Relaxed structures from a DFT study of the reaction N-H* + AlMe2(OiPr) → N-AlMe2* + iPrOH (first ligand exchange) on β-Si3N4(0001) with 6.0 NH2 and 6.0 NH per nm²

They can include metastable forms, forms that only their symmetry keeps from distorting, and reference structures, such as a clean host or a free molecule. Many lattices were held, and may come from another functional. Learned potentials proposed many of the starting structures, and made any amorphous part.

A slab (1 Al, 5 C, 58 H, 69 N, 1 O and 45 Si atoms), relaxed in r2SCAN+rVV10 with the first 60 atoms held:
179
Lattice="13.1581 0 0 -6.5791 11.3953 0 0 0 27.5" pbc="T T F"
H 10.907 0.976 6
H 6.859 1.361 6
H 1.971 1.461 6
H 4.328 4.775 6
H 0.28 5.159 6
H 8.55 5.26 6
H -2.251 8.573 6
H 6.859 8.958 6
H 1.971 9.058 6
H 4.546 1.866 6.36
H -0.657 2.727 6.36
H 9.268 3.005 6.359
H -2.033 5.664 6.36
H 5.922 6.525 6.36
H 2.69 6.803 6.359
H 4.546 9.463 6.36
H -0.657 10.323 6.36
H -3.89 10.602 6.359
N 8.772 0 7.197
Si 10.487 0.212 7.197
Si 7.731 1.378 7.197
Si 1.52 2.207 7.197
N -0.203 2.392 7.197
N 4.609 2.426 7.197
N 8.752 2.779 7.197
N 2.193 3.798 7.197
Si 3.908 4.011 7.197
Si 1.152 5.177 7.197
Si 8.099 6.006 7.197
N -1.97 6.225 7.197
N 6.376 6.19 7.197
N 2.173 6.577 7.197
N -4.386 7.597 7.197
Si -2.672 7.809 7.197
Si 7.731 8.975 7.197
Si 1.52 9.804 7.197
N -0.203 9.989 7.197
N 4.609 10.023 7.197
N -4.406 10.375 7.197
N 4.386 0 8.649
N 10.985 1.02 8.649
N 1.97 1.372 8.649
N 6.782 1.406 8.649
Si 5.059 1.591 8.649
Si -1.152 2.42 8.649
Si 9.251 3.586 8.649
N -2.193 3.798 8.649
N 4.406 4.818 8.649
N 0.203 5.205 8.649
N 8.549 5.171 8.649
Si -1.52 5.39 8.649
Si 5.427 6.218 8.649
Si 2.672 7.384 8.649
N 4.386 7.597 8.649
N -2.173 8.617 8.649
N 1.97 8.969 8.649
N 6.782 9.003 8.649
Si 5.059 9.188 8.649
Si -1.152 10.017 8.649
Si -3.908 11.183 8.649
N 8.773 0.002 10.123
Si 10.496 0.2 10.107
Si 7.741 1.387 10.092
Si 1.501 2.21 10.101
N -0.224 2.39 10.099
N 4.615 2.414 10.092
N 8.756 2.795 10.1
N 2.192 3.799 10.129
Si 3.911 4 10.101
Si 1.159 5.19 10.102
Si 8.087 6.007 10.103
N -1.961 6.212 10.096
N 6.362 6.187 10.093
N 2.181 6.59 10.094
N -4.385 7.597 10.126
Si -2.667 7.797 10.102
Si 7.737 8.984 10.101
Si 1.513 9.805 10.102
N -0.216 9.994 10.099
N 4.619 10.01 10.092
N -4.401 10.388 10.093
N 6.789 1.404 11.545
Si 5.067 1.582 11.545
N 4.377 -0.001 11.643
N 10.983 0.996 11.565
N 1.951 1.379 11.553
Si -1.172 2.398 11.564
Si 9.242 3.607 11.562
N 4.417 4.796 11.554
N 0.217 5.216 11.555
N 8.537 5.183 11.56
Si -1.501 5.382 11.556
Si 5.419 6.205 11.554
Si 2.672 7.402 11.554
N 4.39 7.592 11.641
N -2.18 8.604 11.559
N 1.97 8.98 11.551
N 6.797 9.014 11.553
Si 5.075 9.181 11.553
Si -1.167 10.006 11.552
Si -3.92 11.2 11.55
N 10.961 3.797 11.658
N -0.16 2.418 12.942
N 4.554 2.441 12.941
N 8.712 2.742 12.942
N 6.422 6.213 12.937
N -2.006 6.253 12.939
N 2.178 6.522 12.932
N -0.154 10.002 12.928
N 4.572 10.044 12.928
N -4.413 10.325 12.934
Si 7.754 1.344 12.976
Si 1.531 2.211 13.015
Si 3.898 4.031 13.018
Si 1.15 5.16 13.017
Si 8.114 6.006 13.029
Si -2.69 7.814 13.014
Si 7.713 8.963 13.022
Si 1.542 9.79 13.028
Si 10.489 0.216 13.052
N 2.197 3.795 13.171
N -4.391 7.605 13.175
N 2.191 11.385 13.161
H 4.049 1.816 13.577
H -0.495 3.097 13.627
H -2.442 5.621 13.614
H 2.929 6.484 13.623
H 6.072 6.879 13.627
H 4.211 9.419 13.647
H 9.351 2.823 13.73
H -3.696 10.367 13.653
H -0.703 9.957 13.779
H 6.009 2.144 14.215
N 2.109 1.38 14.422
N 6.725 1.433 14.434
N 4.346 4.922 14.423
N 0.155 5.081 14.422
N 8.692 5.222 14.445
N 6.726 8.898 14.432
N 2.064 8.969 14.436
H 6.193 0.56 14.468
N 10.954 0.954 14.508
H 5.33 5.125 14.542
N -2.19 8.656 14.461
H 1.724 0.462 14.6
H 11.876 1.354 14.587
H -0.539 5.799 14.566
H 1.797 8.006 14.579
H 6.075 9.65 14.613
H 8.438 4.286 14.737
H -1.277 8.403 14.822
H 10.276 1.402 15.119
H 8.795 5.828 15.248
H -2.862 8.577 15.215
H 2.087 1.944 15.263
H 3.953 4.566 15.285
H 0.624 4.831 15.282
H 7.18 8.583 15.278
H 2.067 9.506 15.293
H -2.248 4.121 15.598
O 8.887 2.557 16.042
Al 7.363 1.69 16.293
H -1.593 2.79 16.569
C 10.931 3.683 16.598
H 0.333 10.513 16.574
H 6 3.857 16.716
H 2.045 10.898 16.819
H 4.955 2.447 16.882
C 1.022 11.255 17.003
C 5.962 2.83 17.101
C 9.526 3.32 17.053
H 8.955 4.256 17.203
H -1.768 4.402 17.285
H 0.876 11.212 18.089
H 6.03 2.902 18.193
H 10.091 1.622 18.256
C 9.561 2.572 18.38
H 8.552 2.357 18.745
H 10.075 3.16 19.147

A slab (45 H, 69 N and 45 Si atoms), relaxed in r2SCAN+rVV10 with the first 60 atoms held:
159
Lattice="13.1581 0 0 -6.5791 11.3953 0 0 0 27.5" pbc="T T F"
H 10.907 0.976 6
H 6.859 1.361 6
H 1.971 1.461 6
H 4.328 4.775 6
H 0.28 5.159 6
H 8.55 5.26 6
H -2.251 8.573 6
H 6.859 8.958 6
H 1.971 9.058 6
H 4.546 1.866 6.36
H -0.657 2.727 6.36
H 9.268 3.005 6.359
H -2.033 5.664 6.36
H 5.922 6.525 6.36
H 2.69 6.803 6.359
H 4.546 9.463 6.36
H -0.657 10.323 6.36
H -3.89 10.602 6.359
N 8.772 0 7.197
Si 10.487 0.212 7.197
Si 7.731 1.378 7.197
Si 1.52 2.207 7.197
N -0.203 2.392 7.197
N 4.609 2.426 7.197
N 8.752 2.779 7.197
N 2.193 3.798 7.197
Si 3.908 4.011 7.197
Si 1.152 5.177 7.197
Si 8.099 6.006 7.197
N -1.97 6.225 7.197
N 6.376 6.19 7.197
N 2.173 6.577 7.197
N -4.386 7.597 7.197
Si -2.672 7.809 7.197
Si 7.731 8.975 7.197
Si 1.52 9.804 7.197
N -0.203 9.989 7.197
N 4.609 10.023 7.197
N -4.406 10.375 7.197
N 4.386 0 8.649
N 10.985 1.02 8.649
N 1.97 1.372 8.649
N 6.782 1.406 8.649
Si 5.059 1.591 8.649
Si -1.152 2.42 8.649
Si 9.251 3.586 8.649
N -2.193 3.798 8.649
N 4.406 4.818 8.649
N 0.203 5.205 8.649
N 8.549 5.171 8.649
Si -1.52 5.39 8.649
Si 5.427 6.218 8.649
Si 2.672 7.384 8.649
N 4.386 7.597 8.649
N -2.173 8.617 8.649
N 1.97 8.969 8.649
N 6.782 9.003 8.649
Si 5.059 9.188 8.649
Si -1.152 10.017 8.649
Si -3.908 11.183 8.649
N 8.772 0 10.131
Si 10.493 0.2 10.101
Si 7.738 1.39 10.101
Si 1.506 2.208 10.102
N -0.219 2.391 10.094
N 4.617 2.413 10.095
N 8.759 2.792 10.094
N 2.193 3.798 10.131
Si 3.914 3.999 10.102
Si 1.159 5.189 10.101
Si 8.085 6.007 10.102
N -1.962 6.211 10.094
N 6.36 6.19 10.094
N 2.181 6.59 10.094
N -4.386 7.597 10.131
Si -2.665 7.797 10.101
Si 7.738 8.987 10.102
Si 1.506 9.804 10.101
N -0.219 9.989 10.094
N 4.617 10.01 10.094
N -4.399 10.389 10.095
N 4.386 0 11.649
N 10.992 1.002 11.555
N 1.952 1.376 11.556
N 6.795 1.419 11.555
Si 5.075 1.587 11.556
Si -1.163 2.409 11.556
Si 9.246 3.601 11.556
N -2.193 3.798 11.647
N 4.412 4.801 11.555
N 0.215 5.218 11.555
N 8.531 5.174 11.555
Si -1.505 5.385 11.556
Si 5.416 6.207 11.556
Si 2.667 7.4 11.556
N 4.386 7.597 11.646
N -2.168 8.6 11.555
N 1.953 8.973 11.554
N 6.794 9.017 11.555
Si 5.074 9.184 11.556
Si -1.163 10.005 11.556
Si -3.912 11.198 11.556
N -0.158 2.42 12.938
N 4.562 2.452 12.939
N 8.754 2.724 12.937
N 6.421 6.22 12.938
N -2.017 6.251 12.937
N 2.174 6.523 12.937
N -0.156 10.013 12.938
N 4.561 10.048 12.938
N -4.405 10.321 12.938
Si 10.477 0.226 13.017
Si 7.724 1.362 13.018
Si 1.537 2.209 13.018
Si 3.897 4.025 13.017
Si 1.144 5.161 13.017
Si 8.116 6.007 13.018
Si -2.682 7.824 13.018
Si 7.723 8.959 13.017
Si 1.538 9.805 13.017
N 8.773 0 13.18
N 2.193 3.798 13.18
N -4.386 7.597 13.18
H 4.135 1.819 13.617
H 9.515 2.675 13.617
H -0.495 3.104 13.618
H -2.44 5.618 13.618
H 2.934 6.472 13.618
H 6.087 6.906 13.616
H 4.134 9.414 13.614
H -3.645 10.272 13.619
H -0.495 10.694 13.619
N 10.916 1.13 14.424
N 6.723 1.291 14.425
N 2.101 1.376 14.423
N 4.336 4.931 14.423
N 0.141 5.088 14.422
N 8.679 5.173 14.422
N -2.242 8.727 14.423
N 6.719 8.888 14.422
N 2.103 8.973 14.421
H 5.317 5.144 14.548
H 6.044 9.631 14.548
H 1.793 0.422 14.552
H 11.896 1.338 14.557
H 6.047 2.032 14.556
H 8.371 4.218 14.551
H -0.529 5.834 14.554
H 1.798 8.019 14.557
H -1.262 8.935 14.556
H 10.482 0.811 15.28
H 7.219 1.082 15.281
H 2.037 1.907 15.281
H 3.916 4.599 15.281
H 0.636 4.876 15.279
H 8.613 5.704 15.281
H -2.675 8.409 15.28
H 7.213 8.686 15.282
H 2.06 9.507 15.279

A slab (1 Al, 2 C, 50 H, 69 N and 45 Si atoms), relaxed in r2SCAN+rVV10 with the first 60 atoms held:
167
Lattice="13.1581 0 0 -6.5791 11.3953 0 0 0 27.5" pbc="T T F"
H 10.907 0.976 6
H 6.859 1.361 6
H 1.971 1.461 6
H 4.328 4.775 6
H 0.28 5.159 6
H 8.55 5.26 6
H -2.251 8.573 6
H 6.859 8.958 6
H 1.971 9.058 6
H 4.546 1.866 6.36
H -0.657 2.727 6.36
H 9.269 3.005 6.359
H -2.033 5.664 6.36
H 5.922 6.525 6.36
H 2.689 6.803 6.359
H 4.546 9.463 6.36
H -0.657 10.323 6.36
H -3.89 10.602 6.359
N 8.772 0 7.197
Si 10.487 0.212 7.197
Si 7.731 1.379 7.197
Si 1.52 2.207 7.197
N -0.203 2.392 7.197
N 4.609 2.426 7.197
N 8.752 2.779 7.197
N 2.193 3.798 7.197
Si 3.908 4.011 7.197
Si 1.152 5.177 7.197
Si 8.099 6.006 7.197
N -1.97 6.225 7.197
N 6.376 6.191 7.197
N 2.173 6.577 7.197
N -4.386 7.597 7.197
Si -2.672 7.809 7.197
Si 7.731 8.975 7.197
Si 1.52 9.804 7.197
N -0.203 9.989 7.197
N 4.609 10.023 7.197
N -4.406 10.375 7.197
N 4.386 0 8.649
N 10.985 1.02 8.649
N 1.97 1.372 8.649
N 6.783 1.406 8.649
Si 5.059 1.591 8.649
Si -1.152 2.42 8.649
Si 9.251 3.586 8.649
N -2.193 3.799 8.649
N 4.406 4.818 8.649
N 0.203 5.205 8.649
N 8.549 5.171 8.649
Si -1.52 5.389 8.649
Si 5.427 6.218 8.649
Si 2.672 7.384 8.649
N 4.386 7.597 8.649
N -2.173 8.617 8.649
N 1.97 8.969 8.649
N 6.782 9.003 8.649
Si 5.059 9.188 8.649
Si -1.152 10.017 8.649
Si -3.908 11.183 8.649
N 8.775 0.001 10.116
Si 10.497 0.199 10.094
Si 7.747 1.392 10.093
Si 1.507 2.208 10.1
N -0.214 2.402 10.087
N 4.613 2.409 10.083
N 8.756 2.801 10.095
N 2.194 3.8 10.132
Si 3.915 3.999 10.11
Si 1.158 5.188 10.102
Si 8.083 6.01 10.103
N -1.962 6.214 10.094
N 6.356 6.189 10.103
N 2.183 6.59 10.097
N 8.767 7.602 10.139
Si -2.668 7.797 10.103
Si 7.728 8.989 10.105
Si 1.513 9.809 10.093
N -0.213 9.971 10.095
N 4.615 10.006 10.106
N -4.404 10.387 10.094
N 10.984 1.025 11.525
N 1.957 1.371 11.55
N 6.797 1.406 11.536
Si 5.081 1.549 11.516
Si -1.163 2.418 11.544
N 1.976 8.982 11.546
Si -3.904 11.197 11.549
Si 9.244 3.613 11.557
N -2.193 3.808 11.645
N 4.41 4.787 11.582
N 0.217 5.232 11.559
N 8.533 5.191 11.561
Si -1.505 5.393 11.56
Si 5.407 6.201 11.564
Si 2.675 7.402 11.551
N -2.168 8.587 11.566
N 6.782 9.019 11.566
Si 5.05 9.217 11.608
Si -1.145 9.979 11.562
N -2.182 11.361 11.627
N 4.388 7.599 11.664
N -0.14 2.435 12.913
N 4.555 2.384 12.877
N 8.729 2.762 12.941
N 6.418 6.207 12.946
N -2.031 6.251 12.946
N 2.162 6.543 12.946
N -4.397 10.331 12.941
Si 10.499 0.243 12.994
Si 7.715 1.391 13.003
Si 1.549 2.211 13.014
Si 3.919 3.943 13.037
Si 1.151 5.158 13.018
Si 8.111 6.006 13.031
Si -2.695 7.822 13.029
Si 7.725 8.979 13.001
Si 1.584 9.853 12.982
N -0.125 9.995 12.951
N 4.558 10.061 12.999
N 8.781 0.044 13.143
N 2.203 3.805 13.169
N 8.747 7.607 13.207
H 4.215 1.764 13.608
H 9.517 2.65 13.59
H -0.48 3.112 13.597
H -2.44 5.61 13.626
H -3.622 10.255 13.605
H -0.456 10.705 13.609
H 2.89 6.56 13.653
H 5.983 6.68 13.731
N 10.881 1.275 14.33
N 6.714 1.29 14.411
N 2.11 1.401 14.422
N 0.154 5.086 14.423
N 8.67 5.189 14.441
N -2.256 8.741 14.424
N 2.213 9.068 14.437
H 11.863 1.479 14.46
H 1.904 8.104 14.529
H -1.277 8.966 14.54
N 6.717 9.154 14.471
H 1.892 0.434 14.595
H 6.044 2.034 14.568
H 8.414 4.219 14.565
N 4.475 4.413 14.584
H -0.518 5.825 14.574
H 5.437 4.704 14.692
H 4.364 6.595 14.671
Al 4.489 9.224 14.686
H 6.801 10.128 14.763
H 10.483 0.953 15.201
H 3.886 4.91 15.23
H 7.104 8.599 15.231
H 7.232 1.095 15.26
H 2.225 1.948 15.263
H 0.618 4.813 15.278
H 8.632 5.712 15.305
H -2.672 8.426 15.291
H 1.895 9.579 15.258
C 4.453 7.39 15.403
H 5.343 7.148 16.002
H 3.594 7.289 16.082
C 4.492 10.358 16.337
H 5.275 11.123 16.403
H 3.547 10.873 16.564
H 4.657 9.678 17.185

A slab (1 Al, 2 C, 50 H, 69 N and 45 Si atoms), relaxed in r2SCAN+rVV10 with the first 60 atoms held:
167
Lattice="13.1581 0 0 -6.5791 11.3953 0 0 0 27.5" pbc="T T F"
H 10.907 0.976 6
H 6.859 1.361 6
H 1.971 1.461 6
H 4.328 4.775 6
H 0.28 5.159 6
H 8.55 5.26 6
H -2.251 8.573 6
H 6.859 8.958 6
H 1.971 9.058 6
H 4.546 1.866 6.36
H -0.657 2.727 6.36
H 9.269 3.005 6.359
H -2.033 5.664 6.36
H 5.922 6.525 6.36
H 2.689 6.803 6.359
H 4.546 9.463 6.36
H -0.657 10.323 6.36
H -3.89 10.602 6.359
N 8.772 0 7.197
Si 10.487 0.212 7.197
Si 7.731 1.379 7.197
Si 1.52 2.207 7.197
N -0.203 2.392 7.197
N 4.609 2.426 7.197
N 8.752 2.779 7.197
N 2.193 3.798 7.197
Si 3.908 4.011 7.197
Si 1.152 5.177 7.197
Si 8.099 6.006 7.197
N -1.97 6.225 7.197
N 6.376 6.191 7.197
N 2.173 6.577 7.197
N -4.386 7.597 7.197
Si -2.672 7.809 7.197
Si 7.731 8.975 7.197
Si 1.52 9.804 7.197
N -0.203 9.989 7.197
N 4.609 10.023 7.197
N -4.406 10.375 7.197
N 4.386 0 8.649
N 10.985 1.02 8.649
N 1.97 1.372 8.649
N 6.783 1.406 8.649
Si 5.059 1.591 8.649
Si -1.152 2.42 8.649
Si 9.251 3.586 8.649
N -2.193 3.799 8.649
N 4.406 4.818 8.649
N 0.203 5.205 8.649
N 8.549 5.171 8.649
Si -1.52 5.389 8.649
Si 5.427 6.218 8.649
Si 2.672 7.384 8.649
N 4.386 7.597 8.649
N -2.173 8.617 8.649
N 1.97 8.969 8.649
N 6.782 9.003 8.649
Si 5.059 9.188 8.649
Si -1.152 10.017 8.649
Si -3.908 11.183 8.649
Si 10.492 0.194 10.095
Si 7.74 1.382 10.093
Si 1.504 2.208 10.106
N -0.221 2.4 10.085
N 4.617 2.411 10.095
N 8.745 2.795 10.097
N 2.194 3.798 10.131
Si 3.914 3.999 10.103
Si 1.158 5.187 10.101
Si 8.086 6.007 10.103
N -1.96 6.216 10.096
N 6.362 6.189 10.095
N 2.187 6.582 10.087
N -4.38 7.597 10.137
Si -2.658 7.805 10.104
Si 7.742 8.986 10.102
Si 1.503 9.801 10.095
N -0.22 9.993 10.105
N 4.628 10.01 10.094
N -4.395 10.39 10.1
N 2.193 11.392 10.116
N 10.979 1.01 11.537
N 6.791 1.395 11.546
Si 5.074 1.579 11.548
Si -1.193 2.423 11.525
Si 2.674 7.395 11.545
N 1.969 8.966 11.527
N 1.943 1.38 11.568
Si 9.217 3.598 11.567
N 10.933 3.808 11.64
N 4.425 4.788 11.561
N 0.209 5.214 11.552
N 8.521 5.18 11.567
Si -1.509 5.385 11.555
Si 5.421 6.203 11.561
N 4.394 7.593 11.645
N -2.162 8.613 11.561
N 6.809 9.011 11.56
Si 5.087 9.181 11.556
Si -1.121 10.01 11.606
Si -3.91 11.207 11.558
N -2.19 11.392 11.662
N 4.578 2.439 12.947
N -0.201 2.451 12.887
N 6.426 6.229 12.946
N -2.007 6.256 12.948
N 2.182 6.497 12.913
N 4.607 10.053 12.939
N -4.401 10.327 12.942
Si 10.503 0.22 13.002
Si 7.737 1.296 12.985
Si 1.471 2.218 13.028
N 8.713 2.708 12.955
Si 3.894 4.013 13.02
Si 1.144 5.144 13.014
Si 8.118 6.018 13.028
Si -2.676 7.824 12.997
Si 7.726 8.969 13.031
Si 1.534 9.779 12.997
N -0.154 10.013 13.006
N 2.223 11.365 13.141
N 2.195 3.78 13.172
N -4.372 7.611 13.2
H 4.172 1.784 13.61
H 9.493 2.639 13.615
H -0.559 3.067 13.614
H -2.453 5.623 13.615
H 2.94 6.452 13.596
H 6.077 6.906 13.626
H 4.112 9.427 13.585
H -3.781 10.499 13.727
N 2.263 8.936 14.32
N 6.745 1.131 14.446
N 10.912 1.137 14.412
N 4.331 4.914 14.425
N 0.158 5.064 14.422
N 8.698 5.184 14.425
N 6.742 8.899 14.441
N 1.675 1.443 14.53
H 6.058 1.875 14.539
H 8.402 4.225 14.546
H 1.947 7.986 14.466
N -2.068 8.647 14.468
H 1.447 0.465 14.62
H 11.891 1.342 14.569
H 5.308 5.128 14.57
H -0.541 5.768 14.597
H 6.028 9.603 14.569
Al -0.871 10.503 14.688
H -1.28 8.096 14.809
H 2.375 1.717 15.196
H -2.773 8.607 15.201
H 2.2 9.448 15.189
H 10.484 0.781 15.259
H 7.353 1.16 15.261
H 3.873 4.634 15.281
H 0.599 4.728 15.266
H 8.638 5.705 15.29
H 7.202 8.649 15.305
H 4.102 1.167 15.373
C 4.242 0.112 15.617
H -3.333 11.06 15.71
H 0.458 8.732 16.211
C 0.106 9.768 16.287
H 4.647 0.124 16.639
H 0.973 10.354 16.628
H -0.595 9.787 17.133

A slab (1 Al, 2 C, 50 H, 69 N and 45 Si atoms), relaxed in r2SCAN+rVV10 with the first 60 atoms held:
167
Lattice="13.1581 0 0 -6.5791 11.3953 0 0 0 27.5" pbc="T T F"
H 10.907 0.976 6
H 6.859 1.361 6
H 1.971 1.461 6
H 4.328 4.775 6
H 0.28 5.159 6
H 8.55 5.26 6
H -2.251 8.573 6
H 6.859 8.958 6
H 1.971 9.058 6
H 4.546 1.866 6.36
H -0.657 2.727 6.36
H 9.269 3.005 6.359
H -2.033 5.664 6.36
H 5.922 6.525 6.36
H 2.689 6.803 6.359
H 4.546 9.463 6.36
H -0.657 10.323 6.36
H -3.89 10.602 6.359
N 8.772 0 7.197
Si 10.487 0.212 7.197
Si 7.731 1.379 7.197
Si 1.52 2.207 7.197
N -0.203 2.392 7.197
N 4.609 2.426 7.197
N 8.752 2.779 7.197
N 2.193 3.798 7.197
Si 3.908 4.011 7.197
Si 1.152 5.177 7.197
Si 8.099 6.006 7.197
N -1.97 6.225 7.197
N 6.376 6.191 7.197
N 2.173 6.577 7.197
N -4.386 7.597 7.197
Si -2.672 7.809 7.197
Si 7.731 8.975 7.197
Si 1.52 9.804 7.197
N -0.203 9.989 7.197
N 4.609 10.023 7.197
N -4.406 10.375 7.197
N 4.386 0 8.649
N 10.985 1.02 8.649
N 1.97 1.372 8.649
N 6.783 1.406 8.649
Si 5.059 1.591 8.649
Si -1.152 2.42 8.649
Si 9.251 3.586 8.649
N -2.193 3.799 8.649
N 4.406 4.818 8.649
N 0.203 5.205 8.649
N 8.549 5.171 8.649
Si -1.52 5.389 8.649
Si 5.427 6.218 8.649
Si 2.672 7.384 8.649
N 4.386 7.597 8.649
N -2.173 8.617 8.649
N 1.97 8.969 8.649
N 6.782 9.003 8.649
Si 5.059 9.188 8.649
Si -1.152 10.017 8.649
Si -3.908 11.183 8.649
Si 10.487 0.199 10.094
Si 7.738 1.383 10.102
Si 1.506 2.202 10.104
N -0.218 2.389 10.091
N 4.617 2.408 10.099
N 8.757 2.788 10.084
N 2.189 3.794 10.128
Si 3.91 3.992 10.098
Si 1.161 5.188 10.1
Si 8.079 6.007 10.097
N -1.957 6.222 10.095
N 6.355 6.19 10.097
N 2.18 6.588 10.092
N -4.384 7.596 10.125
Si -2.665 7.806 10.095
Si 7.736 8.985 10.097
Si 1.501 9.803 10.099
N -0.228 9.981 10.128
N 4.617 10.013 10.087
N -4.39 10.382 10.101
N 2.191 11.391 10.11
N 10.976 1.01 11.54
Si -1.175 2.406 11.542
Si 9.251 3.602 11.534
N 4.393 4.8 11.55
N 8.52 5.169 11.545
Si -1.498 5.384 11.547
Si 5.394 6.204 11.549
N 1.962 8.98 11.54
N 6.783 9.001 11.54
Si 5.064 9.191 11.55
N 1.959 1.371 11.561
N 6.804 1.404 11.56
Si 5.089 1.579 11.56
N -2.191 3.807 11.625
N 0.216 5.22 11.555
Si 2.658 7.406 11.553
N 4.378 7.601 11.646
N -2.19 8.608 11.568
Si -1.128 9.996 11.643
Si -3.893 11.193 11.558
N -2.177 11.388 11.669
N -0.176 2.413 12.921
N 4.572 2.462 12.928
N 8.772 2.742 12.91
N -2.03 6.242 12.942
N 6.378 6.178 12.945
N 2.168 6.519 12.933
Si -2.771 7.77 12.94
N 4.587 10.071 12.931
N -4.409 10.297 12.928
Si 10.459 0.233 13.003
Si 7.744 1.387 13.034
Si 1.513 2.212 13.011
Si 3.892 4.022 13.016
Si 1.144 5.155 13.017
Si 8.067 5.968 13.007
Si 7.688 8.958 13.007
Si 1.527 9.796 13.012
N 8.702 7.567 13.126
N -0.184 9.91 13.087
N 2.173 11.39 13.131
N 2.19 3.789 13.175
H 9.516 2.705 13.606
H -0.521 3.072 13.62
H -2.474 5.594 13.597
H 2.925 6.482 13.616
H 6.041 6.858 13.626
H 4.109 9.441 13.586
H 4.329 1.838 13.691
H -4.079 10.735 13.781
N 2.283 8.991 14.347
N 10.859 1.141 14.412
N 4.314 4.91 14.437
N 0.138 5.068 14.42
N 8.659 5.173 14.424
N 6.731 8.913 14.432
N 1.949 1.365 14.457
N 6.959 1.61 14.538
N -2.346 8.503 14.524
H 11.822 1.347 14.629
H 6.345 2.416 14.558
H 8.396 4.205 14.563
H 5.291 5.105 14.6
H -0.52 5.821 14.559
H 1.956 8.058 14.554
H 6.004 9.598 14.578
H 1.32 0.634 14.768
Al -0.886 9.768 14.823
H -3.19 8.926 14.903
H 6.458 0.839 14.955
H -2.136 7.722 15.146
H 4.128 0.543 15.155
H 10.302 0.955 15.235
H 2.185 1.959 15.241
H 2.274 9.545 15.194
H 3.847 4.607 15.282
H 0.632 4.853 15.277
H 8.543 5.704 15.278
H 7.133 8.559 15.286
C -1.885 11.221 15.752
H 0.383 7.783 16.06
C 0.012 8.787 16.303
H -2.633 10.7 16.374
H 5.294 0.396 16.473
H 0.832 9.313 16.805
H -0.76 8.659 17.079
